Relaxed surfaces of FeAl3 (P42/mnm)

Miller indices refer to the conventional cell with roughly a = 6.3 Å, c = 6.3 Å. A slab's termination, or an adsorbate's site, needn't be the most stable one. Unless it was free, the lattice is the bulk crystal's, which may come from another functional.

A (111) slab (36 Al and 12 Fe atoms), relaxed in r2SCAN with the first 16 atoms held:
48
Lattice="8.8236 0 0 4.4118 7.6625 0 0 0 24.2832" pbc="T T F"
Al 3.035 3.797 10.677
Al 5.788 3.797 10.677
Fe 4.412 1.798 10.936
Al 8.824 7.151 11.355
Al 2.206 1.312 11.625
Al 6.618 1.312 11.625
Fe 7.461 5.143 11.625
Fe 10.186 5.143 11.625
Al 8.824 3.136 11.895
Fe 8.824 0.827 12.314
Al 5.788 6.49 12.573
Al 11.859 6.49 12.573
Al 4.412 2.181 13.251
Al 6.618 3.873 13.429
Al 11.03 3.873 13.429
Al 8.824 5.566 13.606
Fe 8.824 4.576 7.309
Al 7.367 6.465 7.292
Al 10.28 6.465 7.292
Al 8.824 2.187 7.595
Al 2.241 3.839 7.813
Al 6.583 3.839 7.813
Al 4.412 5.568 7.935
Fe 1.118 0.033 8.145
Fe 7.706 0.033 8.145
Fe 4.412 3.39 8.72
Al 2.998 1.373 8.911
Al 5.826 1.373 8.911
Al 8.824 4.797 9.618
Al 6.485 6.397 9.883
Al 11.162 6.397 9.883
Al 8.824 0.594 10.089
Al 1.391 1.233 14.281
Al 7.433 1.233 14.281
Fe 4.412 6.909 14.564
Al 4.412 4.6 15.046
Fe 3.05 2.603 15.217
Fe 5.774 2.603 15.217
Al 4.412 0.509 15.427
Al 6.581 6.47 15.469
Al 11.067 6.47 15.469
Fe 8.824 5.818 15.903
Al 7.43 3.964 16.063
Al 10.217 3.964 16.063
Al 8.824 0.107 16.743
Al 2.27 1.245 17.043
Al 6.554 1.245 17.043
Al 4.412 2.674 17.197

A (111) slab (72 Al and 24 Fe atoms), relaxed in r2SCAN:
96
Lattice="8.8236 0 0 0 15.325 0 0 0 24.9615" pbc="T T F"
Al 2.147 1.235 7.21
Al 6.677 1.235 7.21
Al 4.412 2.42 7.297
Al 0 9.162 7.617
Al 1.395 6.489 8.114
Al 7.429 6.489 8.114
Al 2.971 13.952 8.086
Al 5.853 13.952 8.086
Fe 0 4.545 8.217
Fe 4.412 12.112 8.153
Al 4.412 9.76 8.422
Al 2.165 11.369 8.515
Al 6.658 11.369 8.515
Al 0 2.125 8.586
Al 2.208 3.821 8.567
Al 6.615 3.821 8.567
Al 4.412 5.547 8.915
Al 0 13.207 8.945
Fe 1.244 15.294 8.949
Fe 7.58 15.294 8.949
Fe 3.302 7.649 9.042
Fe 5.522 7.649 9.042
Fe 0 10.825 9.322
Fe 4.412 3.307 9.446
Al 3 1.323 9.83
Al 5.823 1.323 9.83
Al 1.473 8.94 9.834
Al 7.351 8.94 9.834
Al 4.412 12.363 10.447
Al 0 4.757 10.5
Al 2.114 14.029 10.716
Al 6.71 14.029 10.716
Al 2.323 6.388 10.763
Al 6.5 6.388 10.763
Al 0 0.52 10.928
Al 4.412 8.219 11.005
Al 1.393 11.41 11.344
Al 7.431 11.41 11.344
Al 3.01 3.775 11.42
Al 5.813 3.775 11.42
Fe 4.412 1.782 11.742
Fe 0 9.432 11.701
Al 0 7.13 12.172
Al 4.412 14.775 12.162
Al 2.206 1.312 12.481
Al 6.618 1.312 12.481
Fe 1.395 5.161 12.51
Fe 7.428 5.161 12.51
Al 2.206 8.975 12.481
Al 6.618 8.975 12.481
Fe 3.016 12.789 12.452
Fe 5.807 12.789 12.452
Al 0 3.174 12.8
Al 4.412 10.82 12.79
Fe 0 0.843 13.219
Fe 4.412 8.517 13.26
Al 1.401 14.174 13.541
Al 7.422 14.174 13.541
Al 3.019 6.539 13.618
Al 5.805 6.539 13.618
Al 4.412 2.104 14.033
Al 0 9.73 13.956
Al 2.298 3.92 14.246
Al 6.526 3.92 14.246
Al 2.089 11.562 14.199
Al 6.735 11.562 14.199
Al 0 5.586 14.514
Al 4.412 13.193 14.461
Al 1.411 1.301 15.132
Al 7.412 1.301 15.132
Al 2.939 9.01 15.128
Al 5.885 9.01 15.128
Fe 0 14.642 15.516
Fe 4.412 7.124 15.639
Fe 1.11 10.3 15.92
Fe 7.714 10.3 15.92
Fe 3.168 2.655 16.013
Fe 5.656 2.655 16.013
Al 4.412 4.742 16.016
Al 0 12.402 16.047
Al 4.412 0.499 16.376
Al 2.246 6.58 16.446
Al 6.577 6.58 16.446
Al 2.204 14.128 16.394
Al 6.62 14.128 16.394
Al 0 8.189 16.539
Fe 4.412 13.404 16.744
Fe 0 5.838 16.808
Al 3.017 11.46 16.848
Al 5.806 11.46 16.848
Al 1.441 3.997 16.875
Al 7.382 3.997 16.875
Al 4.412 8.787 17.344
Al 0 0.204 17.664
Al 2.265 1.39 17.751
Al 6.559 1.39 17.751

A (001) slab (24 Al and 8 Fe atoms), relaxed in r2SCAN with the first 16 atoms held:
32
Lattice="6.2392 0 0 0 6.2392 0 0 0 25.1839" pbc="T T F"
Al 5.266 0.973 10.202
Al 0.973 5.266 10.202
Al 2.146 2.146 10.363
Al 4.093 4.093 10.363
Al 3.12 0 11.849
Fe 4.083 2.156 11.849
Al 0 3.12 11.849
Fe 2.156 4.083 11.849
Al 2.146 2.146 13.335
Al 4.093 4.093 13.335
Al 5.266 0.973 13.495
Al 0.973 5.266 13.495
Al 3.12 0 14.981
Fe 0.964 0.964 14.981
Al 0 3.12 14.981
Fe 5.276 5.276 14.981
Al 5.153 1.087 7.372
Al 2.248 2.248 7.361
Al 3.991 3.991 7.361
Al 1.087 5.153 7.372
Fe 0.94 0.94 8.662
Fe 5.299 5.299 8.662
Al 3.12 0 8.789
Al 0 3.12 8.789
Al 5.263 0.977 16.561
Al 2.106 2.106 16.6
Al 4.133 4.133 16.6
Al 0.977 5.263 16.561
Fe 3.932 2.307 18.04
Fe 2.307 3.932 18.04
Al 3.12 0 18.182
Al 0 3.12 18.182

A (101) slab (36 Al and 12 Fe atoms), relaxed in r2SCAN with the first 16 atoms held:
48
Lattice="6.2392 0 0 0 8.8418 0 0 0 26.3472" pbc="T T F"
Fe 5.276 0.716 11.491
Fe 4.083 5.137 11.491
Al 4.093 2.718 11.815
Al 5.266 7.139 11.815
Al 3.12 0.036 12.174
Al 0 4.457 12.174
Al 0.973 1.776 12.533
Al 2.146 6.197 12.533
Fe 2.156 3.777 12.856
Fe 0.964 8.198 12.856
Al 5.266 0.403 13.912
Al 4.093 4.824 13.912
Al 3.12 2.256 14.384
Al 0 6.677 14.384
Al 0.973 4.109 14.856
Al 2.146 8.53 14.856
Al 5.189 2.282 7.18
Al 4.17 6.703 7.18
Fe 3.963 0.233 7.323
Fe 5.396 4.654 7.323
Al 3.076 4.165 7.493
Al 0.044 8.586 7.493
Al 2.052 1.679 7.923
Al 1.068 6.1 7.923
Fe 0.864 3.705 8.352
Fe 2.255 8.126 8.352
Al 4.171 0.333 9.541
Al 5.188 4.754 9.541
Al 0.011 2.19 9.919
Al 3.109 6.611 9.919
Al 2.142 4.045 10.379
Al 0.978 8.466 10.379
Fe 4.071 0.751 15.903
Fe 5.288 5.171 15.903
Al 5.212 2.804 16.317
Al 4.147 7.225 16.317
Al 0.012 0.183 16.474
Al 3.107 4.603 16.474
Al 2.205 1.85 16.923
Al 0.915 6.271 16.923
Fe 1.02 3.87 17.396
Fe 2.1 8.291 17.396
Al 4.088 0.491 18.368
Al 5.271 4.912 18.368
Al 0.127 2.069 18.679
Al 2.993 6.49 18.679
Al 2.903 3.591 18.922
Al 0.217 8.012 18.922

A (112) slab (60 Al and 20 Fe atoms), relaxed in r2SCAN with the first 30 atoms held:
80
Lattice="8.8236 0 0 0 10.8216 0 0 0 26.4959" pbc="T T F"
Fe 0 8.365 10.974
Al 4.412 5.179 11.218
Al 0 10.682 11.349
Fe 1.363 1.843 11.763
Fe 7.461 1.843 11.763
Al 0 3.826 12.178
Al 4.412 9.329 12.309
Fe 0 6.143 12.552
Al 2.206 0.045 13.04
Al 6.618 0.045 13.04
Al 2.206 5.455 13.04
Al 6.618 5.455 13.04
Al 1.376 8.114 12.975
Al 7.447 8.114 12.975
Al 3.035 2.796 13.106
Al 5.788 2.796 13.106
Fe 4.412 4.768 13.529
Al 0 1.581 13.772
Al 4.412 7.085 13.903
Fe 3.049 9.068 14.318
Fe 5.775 9.068 14.318
Al 4.412 0.229 14.732
Al 0 5.732 14.863
Fe 4.412 2.546 15.107
Al 3.035 4.517 15.529
Al 5.788 4.517 15.529
Al 2.206 1.858 15.595
Al 6.618 1.858 15.595
Al 2.206 7.269 15.595
Al 6.618 7.269 15.595
Al 0 0.395 7.424
Al 4.412 6.126 7.368
Fe 0 2.652 7.487
Al 2.299 1.862 7.559
Al 6.525 1.862 7.559
Al 1.4 4.435 7.956
Al 7.424 4.435 7.956
Al 2.083 7.299 8.044
Al 6.741 7.299 8.044
Al 3.007 9.957 8.022
Al 5.816 9.957 8.022
Fe 4.412 1.09 8.346
Al 4.412 3.475 8.611
Al 0 8.962 8.657
Fe 3.044 5.463 9.216
Fe 5.779 5.463 9.216
Al 0 2.146 9.745
Al 4.412 7.459 9.725
Fe 4.412 9.769 10.017
Al 3.005 0.927 10.327
Al 5.818 0.927 10.327
Al 2.249 3.605 10.476
Al 6.575 3.605 10.476
Al 2.201 9.094 10.524
Al 6.623 9.094 10.524
Al 1.384 6.382 10.592
Al 7.44 6.382 10.592
Al 1.401 9.993 15.744
Al 7.423 9.993 15.744
Fe 0 1.17 16.077
Al 0 3.468 16.428
Al 4.412 8.809 16.353
Fe 1.383 5.462 16.891
Fe 7.44 5.462 16.891
Al 4.412 2.112 17.318
Al 0 7.47 17.403
Fe 0 9.808 17.704
Al 1.413 0.913 18.094
Al 7.411 0.913 18.094
Al 3.01 6.519 18.15
Al 5.813 6.519 18.15
Al 2.25 3.664 18.207
Al 6.574 3.664 18.207
Al 2.132 9.093 18.464
Al 6.692 9.093 18.464
Fe 4.412 8.295 18.599
Al 0 4.994 18.734
Al 4.412 10.595 18.987
Fe 3.286 1.852 19.295
Fe 5.538 1.852 19.295

A (212) slab (60 Al and 20 Fe atoms), relaxed in r2SCAN with the first 24 atoms held:
80
Lattice="8.8418 0 0 -4.4027 13.2384 0 0 0 24.5577" pbc="T T F"
Al 4.805 2.974 10.467
Fe 3.777 12.911 10.517
Al -1.703 9.631 10.574
Al 2.238 2.214 11.237
Al 4.457 8.834 11.237
Al 1.776 8.036 11.901
Al -0.33 1.455 12.007
Fe 5.137 4.757 11.957
Fe -0.644 8.153 12.203
Al 4.824 11.437 12.159
Al 2.718 4.856 12.265
Al 0.036 5.893 12.279
Al 6.197 6.93 12.292
Al 2.256 12.512 12.279
Al 4.091 0.349 12.399
Fe 0.716 3.633 12.355
Fe 3.777 7.03 12.601
Al 0.403 10.332 12.551
Al 7.139 3.75 12.657
Al 4.457 2.953 13.321
Al -2.165 9.572 13.321
Al 1.776 2.155 13.984
Fe 0.735 12.114 14.041
Al 4.109 8.812 14.091
Al 6.68 0.635 7.172
Al 6.955 3.398 7.777
Al 4.338 4.383 7.834
Fe 0.534 3.533 7.943
Al 6.26 6.435 7.92
Al -0.285 13.216 7.905
Al 1.826 5.59 7.978
Fe 3.896 6.732 8.037
Al 0.991 10.803 8.136
Fe 5.067 2.126 8.179
Al 3.886 12.069 8.219
Al 4.792 8.83 8.433
Al -1.835 11.015 8.35
Al 2.646 2.303 8.486
Fe -0.597 5.3 8.533
Al 2.186 8.163 8.895
Al -0.099 1.48 8.992
Al 6.152 0.681 9.836
Al -0.337 7.321 9.808
Fe 5.148 10.655 9.776
Fe 3.73 0.813 10.158
Al 0.469 4.068 10.169
Al 6.688 5.04 10.239
Fe 0.676 9.548 10.151
Al 2.732 10.729 10.25
Al -2.706 12.89 10.167
Al 4.123 6.22 10.278
Al 0.013 11.847 10.379
Fe -0.648 2.274 14.311
Al 4.808 5.561 14.261
Al -1.688 12.178 14.303
Al 0.029 0 14.394
Al 6.188 1.025 14.439
Al 2.302 6.744 14.388
Al -0.372 7.704 14.381
Fe 5.174 10.981 14.398
Al 0.399 4.493 14.607
Fe 3.766 1.159 14.684
Al 2.74 11.098 14.923
Al 0.15 10.282 15.542
Al 6.684 3.622 15.593
Al 4.059 2.978 16.061
Fe 0.673 6.406 16.087
Al -2.521 9.366 16.065
Al 0.163 12.804 16.246
Fe 3.978 9.576 16.333
Al 2.208 0.611 16.466
Al 0.104 2.11 16.494
Fe 5.009 5.056 16.499
Al -1.827 6.284 16.505
Fe -0.388 8.218 16.593
Al 2.706 5.344 16.737
Al 1.988 8.496 16.71
Al -3.85 11.668 16.709
Al 4.547 7.377 16.792
Al 0.054 4.54 17.366

A (110) slab (36 Al and 12 Fe atoms), relaxed in r2SCAN with the first 16 atoms held:
48
Lattice="6.265 0 0 0 8.8236 0 0 0 26.0126" pbc="T T F"
Al 1.486 1.376 11.482
Al 4.779 1.376 11.482
Fe 3.132 3.049 11.482
Fe 3.132 5.775 11.482
Al 1.486 7.447 11.482
Al 4.779 7.447 11.482
Fe 0 0 12.845
Al 1.646 4.412 12.858
Al 4.619 4.412 12.858
Al 0 2.206 13.688
Al 3.132 2.206 13.688
Al 0 6.618 13.688
Al 3.132 6.618 13.688
Al 1.646 0 14.517
Al 4.619 0 14.517
Fe 0 4.412 14.531
Fe 3.132 1.168 7.212
Al 1.648 2.992 7.159
Al 4.617 2.992 7.159
Al 1.648 5.832 7.159
Al 4.617 5.832 7.159
Fe 3.132 7.655 7.212
Fe 0 4.412 8.209
Al 1.454 0 8.325
Al 4.811 0 8.325
Al 0 2.245 9.28
Al 0 6.578 9.28
Al 3.132 2.029 9.358
Al 3.132 6.794 9.358
Al 1.689 4.412 10.012
Al 4.576 4.412 10.012
Fe 0 0 10.111
Fe 3.132 1.357 15.858
Al 1.471 3.004 15.906
Al 4.794 3.004 15.906
Al 1.471 5.82 15.906
Al 4.794 5.82 15.906
Fe 3.132 7.467 15.858
Al 1.592 0 17.234
Al 4.673 0 17.234
Fe 0 4.412 17.283
Al 3.132 2.036 18.155
Al 3.132 6.787 18.155
Al 0 2.235 18.317
Al 0 6.589 18.317
Al 1.865 4.412 18.525
Al 4.4 4.412 18.525
Fe 0 0 18.901

A (221) slab (60 Al and 20 Fe atoms), relaxed in r2SCAN with the first 32 atoms held:
80
Lattice="8.8236 0 0 4.4118 13.284 0 0 0 24.8452" pbc="T T F"
Al 7.447 13.22 10.439
Al 10.2 13.22 10.439
Fe 4.412 4.897 10.741
Al 4.412 9.809 10.697
Fe 1.363 1.489 10.986
Fe 7.461 1.489 10.986
Al 6.618 8.131 10.986
Al 11.03 8.131 10.986
Fe 8.824 11.366 11.231
Al 8.824 6.454 11.275
Al 3.035 3.042 11.533
Al 5.788 3.042 11.533
Al 4.412 12.915 11.791
Al 6.618 11.086 12.027
Al 11.03 11.086 12.027
Al 8.824 9.258 12.262
Al 3.035 5.846 12.52
Al 5.788 5.846 12.52
Al 8.824 2.434 12.778
Fe 4.412 10.806 12.822
Al 2.206 0.757 13.067
Al 6.618 0.757 13.067
Fe 7.461 7.399 13.067
Fe 10.186 7.399 13.067
Fe 4.412 3.992 13.312
Al 8.824 12.364 13.356
Al 3.035 8.952 13.614
Al 5.788 8.952 13.614
Al 8.824 5.54 13.872
Al 2.206 3.712 14.107
Al 6.618 3.712 14.107
Al 4.412 1.883 14.343
Fe 4.412 13.046 7.172
Al 6.654 12.604 7.717
Al 10.994 12.604 7.717
Al 4.412 10.874 7.946
Al 4.412 1.072 7.966
Al 7.39 7.412 8.489
Al 10.257 7.412 8.489
Al 2.032 2.089 8.747
Al 6.791 2.089 8.747
Fe 8.824 12.241 8.692
Al 4.412 3.464 8.967
Fe 3.259 8.853 8.975
Fe 5.565 8.853 8.975
Fe 8.824 5.634 9.123
Al 8.824 0.467 9.281
Al 7.41 10.382 9.337
Al 10.237 10.382 9.337
Al 4.412 6.877 9.575
Al 2.2 5.043 9.727
Al 6.623 5.043 9.727
Al 8.824 3.395 10.129
Al 5.803 11.754 14.597
Al 11.845 11.754 14.597
Al 8.824 8.318 14.892
Fe 3.049 0.058 15.121
Fe 5.774 0.058 15.121
Fe 8.824 3.394 15.099
Al 2.379 6.75 15.072
Al 6.445 6.75 15.072
Fe 4.412 9.936 15.423
Al 4.412 4.777 15.471
Al 1.398 1.562 15.617
Al 7.425 1.562 15.617
Al 8.824 11.377 15.928
Al 6.594 9.771 16.434
Al 11.053 9.771 16.434
Al 7.415 4.598 16.618
Al 10.232 4.598 16.618
Al 4.412 7.958 16.612
Al 4.412 0.718 17.012
Fe 8.824 9.207 17.005
Fe 3.229 5.971 17.086
Fe 5.594 5.971 17.086
Al 4.412 11.397 17.27
Al 6.716 12.526 17.291
Al 10.932 12.526 17.291
Al 7.413 7.406 17.587
Al 10.234 7.406 17.587

A (110) slab (72 Al and 24 Fe atoms), relaxed in r2SCAN:
96
Lattice="8.8236 0 0 0 12.53 0 0 0 27.3754" pbc="T T F"
Al 3.014 7.897 7.229
Al 5.809 7.897 7.229
Fe 1.198 9.397 7.227
Fe 7.626 9.397 7.227
Al 3.014 10.898 7.229
Al 5.809 10.898 7.229
Al 0 7.729 8.347
Al 0 11.066 8.347
Fe 4.412 6.378 8.37
Fe 4.412 12.417 8.37
Al 0 1.873 8.822
Al 0 4.392 8.822
Al 2.212 0.184 9.116
Al 6.611 0.184 9.116
Al 2.212 6.081 9.116
Al 6.611 6.081 9.116
Al 2.36 3.132 9.256
Al 6.464 3.132 9.256
Al 2.04 9.397 9.38
Al 6.784 9.397 9.38
Fe 0 0.049 10.091
Al 4.412 1.578 10.12
Al 4.412 4.687 10.12
Fe 0 6.216 10.091
Al 4.412 7.933 10.061
Al 4.412 10.862 10.061
Al 1.395 1.515 11.494
Al 7.429 1.515 11.494
Fe 3.08 3.132 11.535
Fe 5.743 3.132 11.535
Al 1.395 4.75 11.494
Al 7.429 4.75 11.494
Al 1.402 7.683 11.454
Al 7.421 7.683 11.454
Fe 3.037 9.397 11.475
Fe 5.787 9.397 11.475
Al 1.402 11.112 11.454
Al 7.421 11.112 11.454
Fe 0 0.033 12.82
Fe 0 6.232 12.82
Al 4.412 7.908 12.838
Al 4.412 10.887 12.838
Al 4.412 1.623 12.888
Al 4.412 4.642 12.888
Al 2.206 0 13.688
Al 6.618 0 13.688
Al 2.219 3.132 13.713
Al 6.605 3.132 13.713
Al 2.206 6.265 13.688
Al 6.618 6.265 13.688
Al 2.193 9.397 13.662
Al 6.631 9.397 13.662
Al 0 1.643 14.538
Al 0 4.622 14.538
Al 0 7.888 14.488
Al 0 10.907 14.488
Fe 4.412 6.298 14.556
Fe 4.412 12.497 14.556
Fe 1.331 9.397 15.841
Fe 7.492 9.397 15.841
Al 3.009 1.418 15.921
Al 5.814 1.418 15.921
Fe 1.375 3.132 15.9
Fe 7.448 3.132 15.9
Al 3.009 4.847 15.921
Al 5.814 4.847 15.921
Al 3.017 7.78 15.882
Al 5.807 7.78 15.882
Al 3.017 11.015 15.882
Al 5.807 11.015 15.882
Al 0 1.668 17.315
Al 0 4.597 17.315
Fe 4.412 6.314 17.285
Al 0 7.843 17.255
Al 0 10.952 17.255
Fe 4.412 12.481 17.285
Al 2.372 3.132 17.996
Al 6.452 3.132 17.996
Al 2.052 9.397 18.119
Al 6.771 9.397 18.119
Al 2.199 6.449 18.259
Al 6.624 6.449 18.259
Al 2.199 12.346 18.259
Al 6.624 12.346 18.259
Al 4.412 8.138 18.554
Al 4.412 10.657 18.554
Fe 0 0.113 19.006
Al 4.412 1.464 19.029
Al 4.412 4.801 19.029
Fe 0 6.152 19.006
Al 1.398 1.632 20.147
Al 7.426 1.632 20.147
Fe 3.214 3.132 20.148
Fe 5.61 3.132 20.148
Al 1.398 4.633 20.147
Al 7.426 4.633 20.147
